Relaxed crystal structures

BiSbTe3 (P2/m), relaxed in HSE06+D3:
{"group": "P2/m", "cell": {"a": 7.403, "b": 4.263, "c": 10.229, "beta": 104.06}, "sites": [["Bi", "2m", 0.3988, 0, 0.2007], ["Sb", "2n", 0.0987, 0.5, 0.8031], ["Te", "1a", 0, 0, 0], ["Te", "1e", 0.5, 0.5, 0], ["Te", "2m", 0.2019, 0, 0.6348], ["Te", "2n", 0.2815, 0.5, 0.3733]]}

Bi2Te (P-3m1), relaxed in HSE06+D3:
{"group": "P-3m1", "cell": {"a": 4.389, "c": 17.606}, "sites": [["Bi", "2c", 0, 0, 0.3398], ["Bi", "2d", "1/3", "2/3", 0.1109], ["Bi", "2d", "1/3", "2/3", 0.4326], ["Te", "1a", 0, 0, 0], ["Te", "2d", "1/3", "2/3", 0.7937]]}

BiSb2Te3 (P-3m1), relaxed in HSE06+D3:
{"group": "P-3m1", "cell": {"a": 4.271, "c": 23.468}, "sites": [["Bi", "2c", 0, 0, 0.1299], ["Sb", "2d", "1/3", "2/3", 0.2977], ["Sb", "2d", "1/3", "2/3", 0.532], ["Te", "2c", 0, 0, 0.3682], ["Te", "2d", "1/3", "2/3", 0.056], ["Te", "2d", "1/3", "2/3", 0.7832]]}

BiSb (R3m), relaxed in HSE06+D3:
{"group": "R3m", "cell": {"a": 4.378, "c": 11.211}, "sites": [["Bi", "3a", 0, 0, 0], ["Sb", "3a", 0, 0, 0.4692]]}

Bi8Te3 (R-3m), relaxed in HSE06+D3:
{"group": "R-3m", "cell": {"a": 4.41, "c": 63.279}, "sites": [["Bi", "6c", 0, 0, 0.0924], ["Bi", "6c", 0, 0, 0.1795], ["Bi", "6c", 0, 0, 0.3639], ["Bi", "6c", 0, 0, 0.4516], ["Te", "3a", 0, 0, 0], ["Te", "6c", 0, 0, 0.2762]]}

Bi2SbTe3 (P-3m1), relaxed in HSE06+D3:
{"group": "P-3m1", "cell": {"a": 4.313, "c": 23.6}, "sites": [["Bi", "2c", 0, 0, 0.1272], ["Bi", "2d", "1/3", "2/3", 0.2971], ["Sb", "2d", "1/3", "2/3", 0.5314], ["Te", "2c", 0, 0, 0.3699], ["Te", "2d", "1/3", "2/3", 0.0549], ["Te", "2d", "1/3", "2/3", 0.7874]]}

Bi4Te (P-3m1), relaxed in HSE06+D3:
{"group": "P-3m1", "cell": {"a": 4.426, "c": 29.023}, "sites": [["Te", "1a", 0, 0, 0], ["Bi", "2d", "1/3", "2/3", 0.0667], ["Te", "2d", "1/3", "2/3", 0.8762], ["Bi", "2c", 0, 0, 0.2036], ["Bi", "2d", "1/3", "2/3", 0.259], ["Bi", "2d", "1/3", "2/3", 0.6615], ["Bi", "2c", 0, 0, 0.3935], ["Bi", "2d", "1/3", "2/3", 0.4725]]}
